Relaxed point defects in YTa2N4 (Cmcm)

Each is one defect in a periodic cell, named by the atoms that it adds and removes. Nearby atoms may have rearranged, and its site needn't be the most stable one. Unless it was free, the lattice is the bulk crystal's, which may come from another functional.

Rh in place of one Ta atom (N48RhTa23Y12), relaxed in PBEsol:
84
Lattice="-9.2916 0 0 0 10.116 0 0 0 -10.2642" pbc="T T T"
N -7.732 5.058 -10.246
N -1.553 5.058 -10.246
Rh -9.288 3.708 -9.593
Ta -6.188 3.76 -9.575
Ta -3.098 3.759 -9.574
Ta -7.745 8.803 -9.568
Ta -1.541 8.804 -9.568
Ta -4.643 8.814 -9.535
N -7.704 2.35 -9.132
N -4.643 2.328 -9.1
N -1.582 2.35 -9.132
N -9.289 7.393 -9.086
N -6.175 7.422 -9.096
N -3.111 7.422 -9.096
Y -6.195 1.184 -7.693
Y -3.091 1.184 -7.693
Y -9.289 1.268 -7.739
N -9.288 4.431 -7.654
N -6.18 4.479 -7.697
N -3.106 4.479 -7.696
Y -7.746 6.188 -7.709
Y -4.643 6.227 -7.676
Y -1.54 6.189 -7.709
N -7.758 9.576 -7.705
N -4.643 9.56 -7.692
N -1.528 9.576 -7.705
N -7.717 2.344 -6.28
N -4.643 2.348 -6.287
N -1.569 2.344 -6.28
N -9.289 7.405 -6.296
N -6.202 7.406 -6.299
N -3.084 7.406 -6.299
Ta -9.289 3.808 -5.859
Ta -7.743 8.812 -5.853
Ta -1.543 8.812 -5.853
Ta -6.196 3.736 -5.823
Ta -3.09 3.735 -5.823
Ta -4.643 8.812 -5.821
N -6.193 0 -5.136
N -3.092 0 -5.136
N -7.733 5.065 -5.118
N -4.643 5.066 -5.132
N -1.553 5.065 -5.118
N -9.289 10.112 -5.122
Ta -7.754 1.316 -4.428
Ta -4.643 1.3 -4.424
Ta -1.531 1.316 -4.427
Ta -9.289 6.384 -4.421
Ta -6.197 6.375 -4.432
Ta -3.089 6.375 -4.432
N -9.289 2.695 -3.958
N -6.189 2.71 -3.964
N -3.096 2.71 -3.964
N -7.741 7.777 -3.968
N -4.643 7.777 -3.977
N -1.544 7.777 -3.968
N -7.737 0.555 -2.563
N -4.643 0.562 -2.569
N -1.548 0.555 -2.563
Y -7.739 3.897 -2.562
Y -4.643 3.896 -2.586
Y -1.546 3.898 -2.562
N -9.289 5.636 -2.553
N -6.185 5.639 -2.568
N -3.101 5.639 -2.568
Y -9.288 8.931 -2.551
Y -6.195 8.948 -2.558
Y -3.091 8.948 -2.557
N -9.288 2.703 -1.202
N -6.174 2.711 -1.175
N -3.111 2.71 -1.175
N -4.643 7.79 -1.178
N -7.75 7.743 -1.138
N -1.535 7.742 -1.137
Ta -7.762 1.328 -0.699
Ta -4.643 1.334 -0.698
Ta -1.523 1.329 -0.7
Ta -6.144 6.382 -0.702
Ta -3.142 6.382 -0.701
Ta -9.289 6.305 -0.644
N -6.184 -0.001 -0.003
N -3.102 0 -0.003
N -4.642 5.066 -0.004
N -9.289 10.114 -0.011
